Relaxed structures from a DFT study of interstitial N at the Frank partial of interstitial type in Si (Fd-3m)

They can include metastable forms and reference structures, such as a clean host or a free molecule. Learned potentials proposed many of the starting structures, and made any amorphous part.

The defect in the dipole's cell (NSi624, charge -3), relaxed in r2SCAN:
625
Lattice="20.0514 -20.3168 -0.0005 20.2121 20.3168 -0.0013 0 0 15.3992" pbc="T T T"
Si 25.348 -12.394 0.012
Si 25.366 -10.05 0.04
Si 18.635 -9.748 0.019
Si 14.093 -9.142 0.014
Si 20.888 -9.004 0.03
Si 14.126 -6.751 0.045
Si 23.337 5.897 0.05
Si 25.569 6.767 0.032
Si 18.807 9.021 0.028
Si 25.597 9.16 0.001
Si 21.058 9.766 0.011
Si 14.321 10.057 0.043
Si 14.336 12.401 0.01
Si 27.653 -9.518 0.074
Si 27.652 -7.134 0.074
Si 20.925 -6.65 0.058
Si 29.912 -6.532 0.07
Si 23.209 -5.964 0.065
Si 16.36 -5.885 0.06
Si 29.926 -4.122 0.066
Si 23.28 -3.584 0.087
Si 16.386 -3.507 0.104
Si 25.586 -2.885 0.09
Si 11.805 -2.799 0.116
Si 18.663 -2.734 0.102
Si 25.716 -0.462 0.14
Si 21.004 0.372 0.146
Si 21.047 2.744 0.099
Si 14.168 2.9 0.15
Si 27.912 2.885 0.14
Si 23.325 3.517 0.085
Si 16.455 3.609 0.118
Si 16.499 5.984 0.081
Si 9.772 6.561 0.115
Si 18.779 6.67 0.061
Si 12.038 7.143 0.098
Si 12.036 9.524 0.074
Si 18.724 -0.364 0.164
Si 9.753 4.165 0.167
Si 14.178 0.482 0.264
Si 11.92 -0.289 0.418
Si 28.023 0.408 0.423
Si 8.3 -1.342 1.481
Si 6.012 -1.141 1.613
Si 33.734 -1.103 1.729
Si 5.947 1.121 1.671
Si 33.718 1.162 1.705
Si 31.445 1.417 1.653
Si 19.752 -19.147 1.796
Si 6.405 -4.776 1.849
Si 8.521 -3.637 1.847
Si 35.841 -1.94 1.786
Si 3.836 1.95 1.763
Si 37.823 1.985 1.803
Si 22.141 16.001 1.845
Si 22.086 18.345 1.755
Si 19.939 19.157 1.785
Si 24.108 -16.065 1.879
Si 17.544 -15.987 1.869
Si 19.741 -15.2 1.875
Si 26.434 -13.254 1.936
Si 13.058 -13.179 1.897
Si 19.739 -12.867 1.909
Si 15.242 -12.211 1.909
Si 21.976 -12.142 1.921
Si 15.252 -9.852 1.936
Si 10.793 -9.556 1.907
Si 17.485 -9.006 1.948
Si 10.867 -7.187 1.895
Si 33.325 -4.725 1.895
Si 35.624 -4.243 1.876
Si 31.182 3.709 1.9
Si 6.354 4.737 1.898
Si 33.3 4.815 1.884
Si 28.822 7.224 1.914
Si 22.209 9.024 1.938
Si 28.891 9.591 1.908
Si 17.69 9.819 1.95
Si 24.44 9.875 1.923
Si 17.711 12.155 1.916
Si 24.452 12.235 1.89
Si 19.949 12.88 1.898
Si 26.638 13.212 1.875
Si 13.249 13.265 1.932
Si 19.943 15.213 1.864
Si 28.736 -10.439 2.003
Si 22.002 -9.805 1.952
Si 24.28 -9.179 1.966
Si 30.994 -7.484 1.985
Si 24.311 -6.813 1.99
Si 17.513 -6.643 1.979
Si 26.594 -6.193 2.004
Si 12.972 -6.007 1.973
Si 19.779 -5.875 1.986
Si 26.646 -3.782 2.028
Si 12.976 -3.578 2.03
Si 19.827 -3.511 2.016
Si 22.122 -2.787 2.015
Si 15.23 -2.722 2.035
Si 22.196 -0.411 2.048
Si 24.484 2.741 2.016
Si 17.602 2.802 2.042
Si 19.89 3.528 2.019
Si 26.717 3.635 2.038
Si 19.923 5.892 1.987
Si 26.714 6.052 1.978
Si 13.107 6.208 2.025
Si 22.186 6.66 1.97
Si 15.388 6.829 2.002
Si 8.688 7.498 2.024
Si 15.412 9.192 1.97
Si 10.951 10.451 1.995
Si 28.919 -3.112 2.06
Si 24.5 0.341 2.058
Si 17.573 0.427 2.09
Si 10.789 3.156 2.126
Si 13.069 3.802 2.065
Si 15.31 -0.331 2.157
Si 10.876 0.72 2.419
Si 28.86 -0.664 2.461
Si 8.829 -0.069 3.341
Si 30.877 0.1 3.47
Si 5.036 -1.934 3.562
Si 7.153 1.592 3.587
Si 20.752 -18.346 3.728
Si 32.544 -1.573 3.655
Si 2.88 -1.165 3.672
Si 36.831 -1.14 3.716
Si 2.838 1.15 3.693
Si 36.802 1.176 3.715
Si 34.649 1.949 3.662
Si 18.919 18.355 3.715
Si 20.817 -16.001 3.796
Si 23.036 -15.265 3.807
Si 16.448 -15.219 3.802
Si 23.066 -12.951 3.843
Si 16.406 -12.895 3.831
Si 18.623 -12.094 3.838
Si 11.938 -10.217 3.834
Si 9.716 -6.536 3.81
Si 5.199 -4.224 3.765
Si 9.747 -4.151 3.795
Si 32.25 -3.866 3.82
Si 7.439 3.879 3.819
Si 29.945 4.184 3.839
Si 34.491 4.244 3.803
Si 29.968 6.567 3.835
Si 32.092 7.738 3.824
Si 27.745 10.243 3.834
Si 21.064 12.108 3.826
Si 27.807 12.603 3.807
Si 23.281 12.912 3.811
Si 16.617 12.96 3.838
Si 23.24 15.235 3.775
Si 16.643 15.275 3.804
Si 18.862 16.01 3.785
Si 25.348 -12.394 3.862
Si 25.365 -10.051 3.889
Si 18.632 -9.752 3.869
Si 27.651 -9.52 3.924
Si 14.092 -9.144 3.863
Si 20.883 -9.009 3.879
Si 27.652 -7.138 3.927
Si 14.126 -6.752 3.894
Si 20.915 -6.657 3.909
Si 29.917 -6.554 3.926
Si 23.196 -5.972 3.917
Si 16.36 -5.886 3.907
Si 29.934 -4.157 3.95
Si 23.247 -3.596 3.945
Si 16.386 -3.507 3.95
Si 18.664 -2.734 3.944
Si 21.041 2.744 3.945
Si 23.316 3.517 3.935
Si 23.333 5.899 3.899
Si 16.499 5.983 3.929
Si 18.779 6.669 3.909
Si 25.558 6.784 3.896
Si 12.039 7.144 3.944
Si 18.807 9.021 3.877
Si 25.591 9.171 3.858
Si 12.036 9.525 3.918
Si 21.058 9.766 3.86
Si 14.322 10.059 3.892
Si 14.335 12.403 3.858
Si 25.534 -2.887 3.961
Si 11.805 -2.799 3.966
Si 18.727 -0.363 3.992
Si 21.007 0.372 3.964
Si 27.882 2.834 3.969
Si 14.168 2.898 3.997
Si 16.454 3.608 3.965
Si 9.754 4.165 4.016
Si 9.773 6.561 3.963
Si 25.525 -0.465 4.069
Si 14.177 0.481 4.109
Si 11.92 -0.29 4.266
Si 27.772 0.321 4.273
Si 8.303 -1.341 5.331
Si 6.015 -1.141 5.463
Si 5.956 1.121 5.52
Si 31.349 1.329 5.49
Si 19.722 -19.148 5.649
Si 35.827 -1.94 5.643
Si 33.715 -1.11 5.601
Si 33.642 1.152 5.558
Si 3.846 1.95 5.612
Si 22.08 18.345 5.606
Si 19.93 19.156 5.638
Si 24.108 -16.065 5.728
Si 17.54 -15.992 5.722
Si 19.737 -15.205 5.726
Si 13.046 -13.199 5.747
Si 10.867 -7.189 5.745
Si 6.406 -4.774 5.699
Si 35.622 -4.244 5.728
Si 8.523 -3.636 5.698
Si 37.781 1.979 5.659
Si 31.161 3.645 5.741
Si 6.354 4.736 5.747
Si 33.276 4.789 5.732
Si 24.45 12.241 5.742
Si 19.949 12.88 5.748
Si 26.636 13.216 5.726
Si 19.942 15.213 5.714
Si 22.139 16.002 5.695
Si 26.434 -13.256 5.785
Si 19.733 -12.872 5.759
Si 15.232 -12.222 5.758
Si 21.971 -12.148 5.77
Si 15.246 -9.862 5.785
Si 21.995 -9.813 5.801
Si 10.792 -9.56 5.757
Si 24.273 -9.188 5.816
Si 17.477 -9.014 5.797
Si 30.998 -7.502 5.838
Si 24.298 -6.825 5.839
Si 17.503 -6.652 5.828
Si 12.972 -6.008 5.822
Si 19.766 -5.885 5.836
Si 33.325 -4.729 5.751
Si 19.92 5.891 5.835
Si 26.711 6.03 5.821
Si 22.181 6.661 5.819
Si 28.821 7.207 5.769
Si 22.206 9.025 5.788
Si 15.413 9.191 5.818
Si 28.892 9.579 5.758
Si 17.69 9.818 5.799
Si 24.434 9.883 5.777
Si 10.952 10.438 5.844
Si 17.711 12.155 5.765
Si 13.25 13.26 5.783
Si 28.735 -10.445 5.852
Si 26.579 -6.209 5.854
Si 26.618 -3.802 5.877
Si 12.977 -3.579 5.879
Si 19.804 -3.521 5.868
Si 28.898 -3.159 5.908
Si 22.088 -2.796 5.87
Si 15.231 -2.723 5.883
Si 22.092 -0.419 5.911
Si 24.34 0.339 5.942
Si 17.575 0.426 5.929
Si 24.456 2.734 5.87
Si 17.598 2.801 5.89
Si 19.884 3.527 5.867
Si 26.71 3.6 5.881
Si 13.071 3.8 5.913
Si 13.109 6.204 5.871
Si 15.39 6.827 5.851
Si 8.688 7.493 5.873
Si 15.312 -0.331 6.001
Si 10.791 3.155 5.975
Si 28.816 -0.721 6.224
Si 10.881 0.72 6.269
Si 8.833 -0.07 7.192
Si 5.036 -1.933 7.411
Si 30.779 0.057 7.375
Si 7.157 1.591 7.438
Si 32.497 -1.577 7.516
Si 2.879 -1.165 7.519
Si 2.841 1.149 7.535
Si 34.567 1.931 7.531
Si 20.754 -18.348 7.565
Si 20.816 -16.004 7.646
Si 16.436 -15.228 7.65
Si 5.199 -4.223 7.615
Si 9.749 -4.151 7.644
Si 36.817 -1.142 7.574
Si 36.74 1.173 7.57
Si 23.239 15.237 7.626
Si 18.862 16.011 7.635
Si 18.909 18.357 7.568
Si 23.034 -15.269 7.656
Si 23.063 -12.955 7.692
Si 16.397 -12.903 7.68
Si 25.344 -12.401 7.711
Si 18.615 -12.102 7.687
Si 11.937 -10.224 7.682
Si 25.359 -10.059 7.738
Si 18.624 -9.76 7.718
Si 14.089 -9.147 7.713
Si 20.875 -9.018 7.729
Si 14.123 -6.756 7.744
Si 9.717 -6.535 7.659
Si 32.239 -3.875 7.674
Si 7.44 3.878 7.669
Si 29.945 4.144 7.691
Si 34.476 4.232 7.651
Si 23.326 5.901 7.749
Si 29.973 6.535 7.683
Si 25.554 6.778 7.735
Si 32.087 7.73 7.673
Si 18.806 9.02 7.727
Si 25.591 9.168 7.702
Si 21.057 9.765 7.711
Si 14.324 10.054 7.74
Si 27.744 10.242 7.678
Si 21.063 12.108 7.677
Si 14.339 12.398 7.707
Si 27.809 12.603 7.654
Si 23.28 12.914 7.663
Si 16.619 12.959 7.688
Si 16.645 15.275 7.655
Si 27.646 -9.533 7.772
Si 27.643 -7.156 7.774
Si 20.903 -6.667 7.757
Si 29.911 -6.581 7.771
Si 23.181 -5.986 7.766
Si 16.355 -5.89 7.758
Si 29.923 -4.192 7.793
Si 23.225 -3.611 7.791
Si 16.378 -3.511 7.801
Si 25.506 -2.906 7.806
Si 11.808 -2.799 7.815
Si 18.651 -2.738 7.798
Si 20.948 0.373 7.829
Si 21.027 2.744 7.796
Si 27.872 2.788 7.803
Si 14.169 2.899 7.849
Si 23.3 3.522 7.786
Si 16.456 3.607 7.817
Si 16.499 5.982 7.78
Si 9.774 6.558 7.813
Si 18.779 6.668 7.76
Si 12.041 7.133 7.792
Si 12.041 9.51 7.763
Si 25.444 -0.485 7.878
Si 18.689 -0.366 7.852
Si 9.755 4.163 7.866
Si 27.677 0.254 8.008
Si 14.186 0.482 7.961
Si 11.927 -0.289 8.116
Si 8.304 -1.342 9.18
Si 6.016 -1.141 9.311
Si 5.954 1.121 9.368
Si 33.545 1.163 9.448
Si 19.731 -19.149 9.482
Si 6.406 -4.775 9.548
Si 8.523 -3.637 9.547
Si 35.796 -1.932 9.496
Si 33.678 -1.1 9.459
Si 31.223 1.279 9.464
Si 3.844 1.949 9.458
Si 37.793 1.978 9.48
Si 22.139 16.002 9.545
Si 22.08 18.345 9.455
Si 19.93 19.156 9.485
Si 24.107 -16.067 9.578
Si 17.536 -15.995 9.568
Si 19.733 -15.208 9.574
Si 26.432 -13.259 9.635
Si 13.047 -13.197 9.595
Si 19.728 -12.877 9.607
Si 15.23 -12.22 9.608
Si 21.965 -12.156 9.619
Si 15.246 -9.861 9.635
Si 10.791 -9.561 9.604
Si 17.477 -9.015 9.647
Si 10.867 -7.19 9.593
Si 33.331 -4.738 9.595
Si 35.622 -4.241 9.575
Si 31.175 3.619 9.597
Si 6.353 4.734 9.597
Si 33.269 4.793 9.578
Si 28.818 7.205 9.604
Si 22.207 9.024 9.639
Si 28.891 9.577 9.601
Si 24.438 9.877 9.625
Si 17.711 12.154 9.616
Si 24.451 12.237 9.591
Si 19.948 12.88 9.598
Si 26.637 13.214 9.574
Si 13.252 13.253 9.63
Si 19.942 15.213 9.563
Si 28.733 -10.452 9.701
Si 21.986 -9.823 9.651
Si 24.261 -9.204 9.665
Si 31.006 -7.537 9.669
Si 24.28 -6.847 9.686
Si 17.502 -6.652 9.679
Si 26.557 -6.24 9.698
Si 12.971 -6.009 9.672
Si 19.763 -5.887 9.687
Si 26.595 -3.844 9.713
Si 12.977 -3.579 9.731
Si 19.799 -3.524 9.719
Si 28.856 -3.207 9.718
Si 22.081 -2.8 9.72
Si 15.23 -2.723 9.737
Si 24.448 2.73 9.711
Si 17.599 2.802 9.746
Si 19.885 3.527 9.724
Si 26.702 3.601 9.704
Si 19.92 5.891 9.689
Si 26.707 6.027 9.657
Si 13.109 6.207 9.726
Si 22.183 6.661 9.673
Si 15.39 6.827 9.703
Si 8.686 7.489 9.723
Si 15.413 9.191 9.669
Si 17.69 9.818 9.65
Si 10.956 10.415 9.686
Si 22.067 -0.423 9.754
Si 24.302 0.335 9.766
Si 17.573 0.426 9.799
Si 10.791 3.156 9.826
Si 13.071 3.801 9.765
Si 28.778 -0.771 9.866
Si 15.311 -0.331 9.862
Si 10.881 0.72 10.119
Si 8.832 -0.07 11.041
Si 5.038 -1.934 11.259
Si 7.155 1.592 11.287
Si 34.635 1.946 11.337
Si 20.752 -18.348 11.408
Si 32.498 -1.584 11.391
Si 2.882 -1.165 11.366
Si 36.816 -1.141 11.417
Si 30.673 -0.072 11.4
Si 2.839 1.15 11.382
Si 36.79 1.175 11.399
Si 18.907 18.356 11.413
Si 20.815 -16.004 11.494
Si 23.033 -15.27 11.506
Si 16.44 -15.222 11.498
Si 23.061 -12.957 11.541
Si 16.402 -12.898 11.528
Si 18.618 -12.099 11.537
Si 11.937 -10.22 11.53
Si 9.716 -6.537 11.508
Si 5.199 -4.224 11.464
Si 9.748 -4.152 11.494
Si 32.248 -3.886 11.514
Si 7.439 3.879 11.519
Si 29.943 4.166 11.522
Si 34.481 4.241 11.493
Si 29.966 6.551 11.523
Si 32.088 7.735 11.519
Si 27.746 10.239 11.524
Si 21.064 12.108 11.526
Si 27.808 12.601 11.502
Si 23.281 12.912 11.512
Si 16.617 12.96 11.537
Si 23.24 15.235 11.474
Si 16.643 15.275 11.502
Si 18.862 16.011 11.485
Si 25.342 -12.404 11.561
Si 25.357 -10.063 11.588
Si 18.626 -9.758 11.568
Si 27.643 -9.539 11.622
Si 14.091 -9.145 11.562
Si 20.876 -9.018 11.579
Si 27.642 -7.164 11.618
Si 14.125 -6.753 11.594
Si 20.904 -6.668 11.608
Si 29.921 -6.63 11.59
Si 23.181 -5.989 11.615
Si 16.358 -5.887 11.61
Si 29.942 -4.269 11.565
Si 23.227 -3.615 11.639
Si 25.507 -2.917 11.64
Si 27.871 2.799 11.616
Si 23.316 3.517 11.64
Si 23.333 5.897 11.601
Si 16.499 5.983 11.632
Si 18.779 6.669 11.612
Si 25.564 6.769 11.585
Si 12.039 7.141 11.647
Si 18.806 9.02 11.578
Si 25.595 9.161 11.552
Si 12.037 9.521 11.623
Si 21.058 9.766 11.561
Si 14.322 10.056 11.592
Si 14.336 12.4 11.56
Si 16.383 -3.508 11.654
Si 11.806 -2.799 11.666
Si 18.659 -2.735 11.654
Si 25.41 -0.499 11.679
Si 18.715 -0.364 11.717
Si 27.611 0.267 11.652
Si 20.988 0.372 11.705
Si 21.04 2.744 11.652
Si 14.168 2.899 11.701
Si 16.455 3.608 11.669
Si 9.754 4.164 11.716
Si 9.773 6.559 11.664
Si 14.18 0.482 11.816
Si 11.922 -0.289 11.969
Si 8.302 -1.342 13.03
Si 29.051 -0.86 13.11
Si 6.014 -1.141 13.161
Si 5.951 1.121 13.217
Si 31.484 1.411 13.189
Si 19.741 -19.147 13.332
Si 33.709 -1.108 13.311
Si 33.738 1.158 13.279
Si 3.84 1.95 13.307
Si 37.807 1.983 13.329
Si 22.084 18.345 13.301
Si 19.936 19.157 13.328
Si 24.108 -16.066 13.428
Si 17.541 -15.989 13.416
Si 19.738 -15.204 13.424
Si 13.056 -13.18 13.443
Si 10.867 -7.189 13.443
Si 6.406 -4.776 13.397
Si 33.326 -4.732 13.446
Si 35.623 -4.245 13.426
Si 8.522 -3.637 13.396
Si 35.82 -1.941 13.35
Si 31.177 3.692 13.444
Si 6.354 4.736 13.448
Si 33.286 4.815 13.425
Si 24.452 12.235 13.44
Si 19.949 12.88 13.448
Si 26.638 13.213 13.423
Si 19.943 15.213 13.412
Si 22.14 16.002 13.394
Si 26.433 -13.256 13.486
Si 19.734 -12.871 13.458
Si 15.24 -12.211 13.458
Si 21.971 -12.149 13.47
Si 15.25 -9.853 13.485
Si 21.995 -9.814 13.501
Si 10.792 -9.559 13.453
Si 24.272 -9.191 13.515
Si 17.482 -9.008 13.497
Si 30.995 -7.498 13.541
Si 24.299 -6.83 13.534
Si 17.51 -6.646 13.53
Si 26.58 -6.218 13.543
Si 12.972 -6.008 13.522
Si 19.773 -5.879 13.539
Si 26.639 -3.816 13.546
Si 28.936 -3.251 13.453
Si 19.923 5.891 13.539
Si 26.723 6.017 13.508
Si 22.186 6.66 13.522
Si 28.822 7.213 13.453
Si 22.209 9.024 13.489
Si 15.412 9.192 13.52
Si 28.891 9.583 13.45
Si 17.69 9.819 13.5
Si 24.44 9.876 13.473
Si 10.951 10.442 13.55
Si 17.711 12.155 13.465
Si 13.249 13.259 13.485
Si 28.734 -10.444 13.554
Si 12.977 -3.579 13.581
Si 19.817 -3.515 13.572
Si 22.107 -2.791 13.575
Si 15.231 -2.723 13.587
Si 22.151 -0.414 13.632
Si 24.483 2.731 13.566
Si 17.601 2.802 13.596
Si 19.889 3.527 13.574
Si 26.741 3.582 13.564
Si 13.069 3.802 13.616
Si 13.107 6.208 13.577
Si 15.389 6.829 13.553
Si 8.687 7.494 13.574
Si 15.313 -0.331 13.712
Si 24.432 0.335 13.653
Si 17.577 0.427 13.65
Si 10.79 3.157 13.676
Si 10.876 0.721 13.97
N 29.223 -0.21 14.725
Si 8.827 -0.069 14.891
Si 5.036 -1.934 15.109
Si 30.892 0.229 15.092
Si 7.149 1.592 15.138
Si 32.486 -1.552 15.229
Si 2.88 -1.165 15.217
Si 2.839 1.15 15.235
Si 34.699 1.961 15.206
Si 20.753 -18.345 15.263
Si 20.817 -16.001 15.344
Si 16.448 -15.214 15.348
Si 5.199 -4.225 15.313
Si 9.747 -4.152 15.344
Si 36.845 -1.139 15.262
Si 36.839 1.177 15.266
Si 34.49 4.251 15.343
Si 23.24 15.235 15.324
Si 18.864 16.009 15.335
Si 18.929 18.354 15.262
Si 23.036 -15.265 15.356
Si 23.067 -12.951 15.392
Si 16.41 -12.89 15.379
Si 18.627 -12.09 15.387
Si 11.939 -10.212 15.382
Si 9.716 -6.537 15.358
Si 32.246 -3.857 15.365
Si 7.439 3.878 15.369
Si 29.963 4.214 15.386
Si 29.973 6.584 15.38
Si 32.098 7.745 15.372
Si 27.747 10.241 15.376
Si 21.064 12.108 15.376
Si 27.808 12.602 15.353
Si 23.282 12.911 15.361
Si 16.617 12.959 15.388
Si 16.645 15.273 15.353
